Relaxed structures from a DFT study of interstitial He at the extrinsic stacking fault on (111) in SiC (F-43m)

They can include metastable forms and reference structures, such as a clean host or a free molecule. Learned potentials proposed many of the starting structures, and made any amorphous part.

A guest at one site (C120HeSi120), relaxed in r2SCAN:
241
Lattice="9.2414 -5.3355 0 0 10.671 0 0 0 25.1666" pbc="T T T"
C 7.678 -2.653 1.868
C 3.093 -0.006 1.868
C 6.161 0.005 1.877
C 9.239 -0.002 1.877
C 1.541 2.682 1.868
C 4.645 2.682 1.868
C 7.705 2.667 1.877
C 3.084 5.334 1.877
C 6.162 5.34 1.877
C 9.23 5.329 1.868
C 1.541 7.977 1.868
C 4.617 8.003 1.877
Si 9.195 -3.529 2.487
Si 4.622 -0.889 2.504
Si 7.696 -0.881 2.507
Si 3.128 1.806 2.487
Si 6.171 1.78 2.507
Si 9.238 1.771 2.507
Si 1.541 4.448 2.504
Si 7.7 4.446 2.504
Si 4.626 4.455 2.507
Si 3.085 7.106 2.507
Si 6.152 7.115 2.507
Si 1.541 9.729 2.487
He 1.541 0.89 3.138
C 6.158 -3.555 4.395
C 9.229 -3.549 4.406
C 4.62 -0.888 4.395
C 7.699 -0.886 4.395
C 3.093 1.787 4.406
C 6.164 1.78 4.395
C 1.541 4.446 4.395
C 4.624 4.449 4.395
C 7.703 4.448 4.395
C 0 7.112 4.395
C 3.081 7.112 4.395
C 1.541 9.768 4.406
Si 7.698 -4.443 5.026
Si 6.159 -1.777 5.023
Si 9.238 -1.776 5.026
Si 4.624 0.892 5.026
Si 7.702 0.89 5.023
Si 3.084 3.559 5.026
Si 6.163 3.559 5.023
Si 1.541 6.223 5.023
Si 4.621 6.225 5.023
Si 0.001 8.889 5.026
Si 3.081 8.889 5.026
Si 1.541 0.89 5.081
C 3.083 -1.779 6.915
C 6.162 -1.778 6.912
C 1.541 0.89 6.942
C 4.623 0.889 6.916
C 7.702 0.89 6.912
C 0.001 3.56 6.916
C 3.081 3.56 6.916
C 6.161 3.557 6.912
C 9.24 3.557 6.915
C 1.541 6.226 6.912
C 4.621 6.225 6.912
C 7.7 6.224 6.915
Si 4.623 -2.668 7.54
Si 7.702 -2.667 7.54
Si 3.087 -0.003 7.549
Si 6.162 0 7.54
Si 1.541 2.675 7.549
Si 4.621 2.668 7.54
Si 7.7 2.668 7.54
Si 0.001 5.338 7.54
Si 3.081 5.338 7.54
Si 6.16 5.335 7.54
Si 9.236 5.333 7.549
Si 1.541 8.004 7.54
C 4.622 -2.667 9.428
C 7.702 -2.667 9.428
C 3.083 0 9.432
C 6.162 0 9.428
C 1.541 2.671 9.432
C 4.621 2.668 9.428
C 7.701 2.668 9.428
C 0.001 5.337 9.428
C 3.081 5.337 9.428
C 6.161 5.336 9.428
C 9.24 5.335 9.432
C 1.541 8.004 9.428
Si 6.162 -3.557 10.059
Si 1.541 -0.889 10.061
Si 4.623 -0.89 10.061
Si 7.702 -0.888 10.059
Si 0 1.78 10.061
Si 3.082 1.78 10.061
Si 6.161 1.779 10.059
Si 1.541 4.449 10.061
Si 4.621 4.447 10.059
Si 7.7 4.446 10.061
Si 0 7.115 10.059
Si 3.081 7.115 10.059
C 6.162 -3.557 11.952
C 1.541 -0.889 11.953
C 4.622 -0.889 11.953
C 7.702 -0.889 11.952
C 0 1.779 11.953
C 3.081 1.779 11.953
C 6.161 1.779 11.952
C 1.541 4.448 11.953
C 4.621 4.447 11.952
C 7.701 4.447 11.953
C 0 7.115 11.952
C 3.081 7.115 11.952
Si 4.621 -2.667 12.577
Si 7.701 -2.667 12.577
Si 0 0.001 12.577
Si 3.081 0.001 12.577
Si 6.162 0.001 12.577
Si 1.541 2.669 12.577
Si 4.621 2.669 12.577
Si 7.701 2.668 12.577
Si 0 5.337 12.577
Si 3.081 5.337 12.577
Si 6.161 5.336 12.577
Si 1.541 8.004 12.577
C 4.621 -2.667 14.463
C 7.701 -2.667 14.463
C 0 0.001 14.463
C 3.081 0.001 14.463
C 6.161 0.001 14.463
C 1.541 2.669 14.463
C 4.621 2.669 14.463
C 7.701 2.668 14.463
C 0 5.336 14.463
C 3.081 5.336 14.463
C 6.161 5.336 14.463
C 1.541 8.004 14.463
Si 7.701 -4.445 15.095
Si 3.081 -1.778 15.095
Si 6.161 -1.778 15.095
Si 1.541 0.89 15.094
Si 4.621 0.89 15.095
Si 7.702 0.89 15.095
Si 0 3.558 15.095
Si 3.081 3.558 15.095
Si 6.161 3.558 15.095
Si 1.541 6.226 15.095
Si 4.621 6.226 15.095
Si 0 8.893 15.095
C 7.702 -4.445 16.987
C 3.081 -1.778 16.987
C 6.161 -1.778 16.987
C 1.541 0.89 16.986
C 4.621 0.89 16.987
C 7.702 0.89 16.987
C 0 3.558 16.987
C 3.081 3.558 16.987
C 6.161 3.558 16.987
C 1.541 6.226 16.987
C 4.621 6.226 16.987
C 0 8.893 16.987
Si 4.621 -2.667 17.612
Si 7.702 -2.667 17.612
Si 0 0.001 17.611
Si 3.081 0.001 17.611
Si 6.161 0.001 17.612
Si 1.541 2.669 17.611
Si 4.621 2.669 17.612
Si 7.702 2.669 17.612
Si 0 5.336 17.612
Si 3.081 5.336 17.612
Si 6.161 5.336 17.612
Si 1.541 8.004 17.612
C 4.621 -2.667 19.498
C 7.701 -2.667 19.498
C 0.001 0.001 19.498
C 3.081 0.001 19.498
C 6.161 0.001 19.498
C 1.541 2.668 19.498
C 4.621 2.669 19.498
C 7.702 2.669 19.498
C 0 5.336 19.498
C 3.081 5.336 19.498
C 6.161 5.337 19.498
C 1.541 8.004 19.498
Si 6.161 -3.556 20.125
Si 1.541 -0.888 20.125
Si 4.621 -0.888 20.125
Si 7.701 -0.888 20.125
Si 0 1.779 20.125
Si 3.081 1.779 20.125
Si 6.162 1.78 20.125
Si 1.541 4.447 20.125
Si 4.621 4.447 20.125
Si 7.702 4.447 20.125
Si 0 7.115 20.125
Si 3.081 7.115 20.125
C 6.161 -3.555 22.012
C 1.541 -0.888 22.012
C 4.62 -0.888 22.012
C 7.701 -0.888 22.012
C 0 1.779 22.012
C 3.081 1.779 22.012
C 6.162 1.78 22.012
C 1.541 4.446 22.012
C 4.622 4.447 22.012
C 7.703 4.448 22.012
C 0.001 7.114 22.012
C 3.081 7.114 22.012
Si 7.701 -4.445 22.638
Si 3.08 -1.778 22.638
Si 6.159 -1.776 22.638
Si 1.541 0.89 22.641
Si 4.621 0.891 22.638
Si 7.701 0.89 22.64
Si -0.001 3.558 22.638
Si 3.082 3.558 22.638
Si 6.163 3.559 22.638
Si 1.541 6.223 22.638
Si 4.621 6.226 22.64
Si 0.001 8.893 22.638
C 7.7 -4.443 24.525
C 6.157 -1.775 24.525
C 9.239 -1.777 24.525
C 1.541 0.89 24.528
C 4.623 0.892 24.525
C 7.702 0.89 24.528
C 3.084 3.558 24.525
C 6.166 3.56 24.525
C 1.541 6.22 24.525
C 4.621 6.226 24.528
C 0.002 8.891 24.525
C 3.08 8.891 24.525
Si 7.696 -2.664 25.147
Si 4.627 2.672 25.147
Si 1.541 7.997 25.147
Si 4.619 -2.667 25.155
Si 3.084 -0.001 25.153
Si 6.161 0.003 25.155
Si 9.24 -0.001 25.155
Si 1.541 2.672 25.153
Si 7.704 2.668 25.155
Si 3.082 5.335 25.155
Si 6.162 5.338 25.155
Si 9.239 5.335 25.153

A guest at one site (C120HeSi120), relaxed in r2SCAN:
241
Lattice="9.2414 -5.3355 0 0 10.671 0 0 0 25.1666" pbc="T T T"
He 1.54 0.89 1.249
C 7.693 -2.662 1.881
C 3.121 -0.023 1.897
C 6.168 -0.001 1.88
C 9.24 0.008 1.88
C 1.541 2.715 1.897
C 4.629 2.673 1.881
C 7.697 2.663 1.88
C 3.083 5.343 1.88
C 6.154 5.335 1.88
C 9.201 5.313 1.897
C 1.541 7.994 1.881
C 4.626 7.999 1.88
Si 9.22 -3.544 2.527
Si 4.641 -0.9 2.517
Si 7.704 -0.885 2.509
Si 3.103 1.792 2.527
Si 6.163 1.775 2.509
Si 9.237 1.78 2.509
Si 7.682 4.435 2.517
Si 1.541 4.47 2.517
Si 4.619 4.451 2.509
Si 3.085 7.115 2.509
Si 6.159 7.111 2.509
Si 1.541 9.757 2.527
C 6.162 -3.558 4.398
C 9.238 -3.554 4.408
C 4.628 -0.892 4.405
C 7.703 -0.888 4.398
C 3.085 1.781 4.408
C 6.161 1.778 4.398
C 4.62 4.447 4.398
C 7.695 4.443 4.405
C 1.541 4.454 4.405
C 0 7.116 4.398
C 3.082 7.116 4.398
C 1.541 9.778 4.408
Si 3.085 -1.779 5.03
Si 6.165 -1.78 5.029
Si 1.541 0.89 5.027
Si 4.624 0.887 5.03
Si 7.702 0.89 5.026
Si 0.001 3.562 5.03
Si 3.08 3.562 5.03
Si 6.158 3.556 5.029
Si 9.238 3.556 5.03
Si 1.541 6.23 5.029
Si 4.621 6.225 5.026
Si 7.699 6.223 5.03
C 7.701 -4.447 6.916
C 3.082 -1.778 6.916
C 6.164 -1.779 6.916
C 1.541 0.89 6.914
C 4.622 0.889 6.916
C 7.702 0.89 6.913
C 0.001 3.559 6.916
C 3.081 3.559 6.916
C 6.159 3.556 6.916
C 1.541 6.228 6.916
C 4.621 6.225 6.913
C -0.001 8.893 6.916
Si 4.622 -2.668 7.541
Si 7.703 -2.668 7.542
Si 0 0 7.541
Si 3.081 0 7.541
Si 6.162 0 7.541
Si 1.541 2.669 7.541
Si 4.62 2.668 7.542
Si 7.7 2.668 7.541
Si 0.001 5.337 7.541
Si 3.081 5.337 7.541
Si 6.16 5.335 7.541
Si 1.541 8.005 7.542
C 4.622 -2.667 9.427
C 7.702 -2.667 9.428
C 0 0.001 9.427
C 3.081 0.001 9.427
C 6.162 0 9.427
C 1.541 2.668 9.427
C 4.621 2.668 9.428
C 7.701 2.668 9.427
C 0.001 5.337 9.427
C 3.081 5.337 9.427
C 6.161 5.336 9.427
C 1.541 8.005 9.428
Si 6.162 -3.557 10.059
Si 1.541 -0.888 10.059
Si 4.621 -0.889 10.058
Si 7.702 -0.889 10.059
Si 0.001 1.779 10.059
Si 3.081 1.779 10.059
Si 6.161 1.779 10.059
Si 1.541 4.447 10.058
Si 4.621 4.447 10.059
Si 7.701 4.447 10.058
Si 0 7.115 10.059
Si 3.081 7.115 10.059
C 6.161 -3.556 11.951
C 1.541 -0.888 11.951
C 4.621 -0.889 11.95
C 7.702 -0.889 11.951
C 0.001 1.779 11.951
C 3.081 1.779 11.951
C 6.161 1.779 11.951
C 1.541 4.447 11.95
C 4.621 4.447 11.951
C 7.702 4.447 11.95
C 0 7.115 11.951
C 3.081 7.115 11.951
Si 4.621 -2.667 12.575
Si 7.702 -2.667 12.575
Si 0 0.001 12.575
Si 3.081 0.001 12.575
Si 6.161 0.001 12.575
Si 1.541 2.669 12.575
Si 4.621 2.668 12.575
Si 7.702 2.668 12.575
Si 0 5.336 12.575
Si 3.081 5.336 12.575
Si 6.161 5.336 12.575
Si 1.541 8.004 12.575
C 4.621 -2.667 14.46
C 7.701 -2.667 14.461
C 0 0.001 14.461
C 3.081 0.001 14.461
C 6.161 0.001 14.461
C 1.541 2.669 14.461
C 4.621 2.669 14.461
C 7.702 2.669 14.46
C 0 5.336 14.46
C 3.081 5.336 14.46
C 6.161 5.336 14.46
C 1.541 8.004 14.461
Si 7.701 -4.445 15.092
Si 3.081 -1.778 15.092
Si 6.161 -1.778 15.092
Si 1.541 0.89 15.092
Si 4.621 0.89 15.092
Si 7.702 0.89 15.092
Si 0 3.558 15.092
Si 3.081 3.558 15.092
Si 6.162 3.558 15.092
Si 1.541 6.225 15.092
Si 4.621 6.226 15.092
Si 0 8.893 15.092
C 7.701 -4.445 16.984
C 3.081 -1.778 16.984
C 6.16 -1.777 16.984
C 1.541 0.89 16.984
C 4.621 0.89 16.984
C 7.701 0.89 16.985
C 0 3.558 16.984
C 3.081 3.558 16.984
C 6.162 3.558 16.984
C 1.541 6.225 16.984
C 4.621 6.226 16.985
C 0 8.893 16.984
Si 4.621 -2.667 17.609
Si 7.7 -2.666 17.608
Si 0 0.001 17.608
Si 3.081 0.001 17.609
Si 6.161 0.001 17.609
Si 1.541 2.669 17.609
Si 4.622 2.669 17.608
Si 7.702 2.669 17.609
Si 0 5.336 17.609
Si 3.081 5.336 17.609
Si 6.162 5.337 17.609
Si 1.541 8.003 17.608
C 4.62 -2.667 19.496
C 7.699 -2.666 19.493
C 0 0.001 19.495
C 3.081 0.001 19.495
C 6.161 0.002 19.496
C 1.54 2.669 19.495
C 4.623 2.67 19.494
C 7.702 2.669 19.496
C 0 5.336 19.496
C 3.081 5.336 19.496
C 6.162 5.337 19.496
C 1.54 8.002 19.493
Si 6.16 -3.555 20.123
Si 9.239 -3.555 20.119
Si 4.621 -0.888 20.123
Si 7.7 -0.888 20.123
Si 3.083 1.781 20.119
Si 6.162 1.78 20.123
Si 1.541 4.447 20.123
Si 4.622 4.447 20.123
Si 7.702 4.447 20.123
Si 0.001 7.114 20.123
Si 3.08 7.114 20.123
Si 1.54 9.78 20.119
C 6.159 -3.555 22.01
C 9.237 -3.554 22.003
C 4.621 -0.888 22.011
C 7.699 -0.887 22.01
C 3.085 1.782 22.003
C 6.163 1.781 22.01
C 1.541 4.447 22.011
C 4.623 4.448 22.01
C 7.702 4.447 22.011
C 0 7.113 22.01
C 3.081 7.113 22.01
C 1.54 9.778 22.003
Si 7.699 -4.444 22.635
Si 6.161 -1.777 22.64
Si 9.239 -1.776 22.635
Si 1.541 0.89 22.614
Si 4.623 0.892 22.635
Si 7.701 0.89 22.639
Si 3.083 3.559 22.635
Si 6.162 3.558 22.64
Si 1.541 6.225 22.64
Si 4.621 6.226 22.639
Si 0.001 8.891 22.635
Si 3.081 8.891 22.635
C 6.162 -1.778 24.529
C 9.236 -1.77 24.523
C 1.541 0.89 24.478
C 4.631 0.891 24.523
C 7.701 0.89 24.528
C 9.238 3.548 24.523
C 3.087 3.566 24.523
C 6.161 3.557 24.529
C 1.541 6.226 24.529
C 4.621 6.225 24.528
C 7.692 6.227 24.523
C 3.085 8.884 24.523
Si 3.103 -0.012 25.138
Si 1.541 2.695 25.138
Si 9.219 5.323 25.138
Si 4.625 -2.671 25.158
Si 7.701 -2.667 25.157
Si 6.166 -0.001 25.158
Si 4.621 2.669 25.157
Si 7.698 2.665 25.158
Si -0.001 5.341 25.158
Si 3.082 5.341 25.158
Si 6.157 5.335 25.158
Si 1.541 8.004 25.157
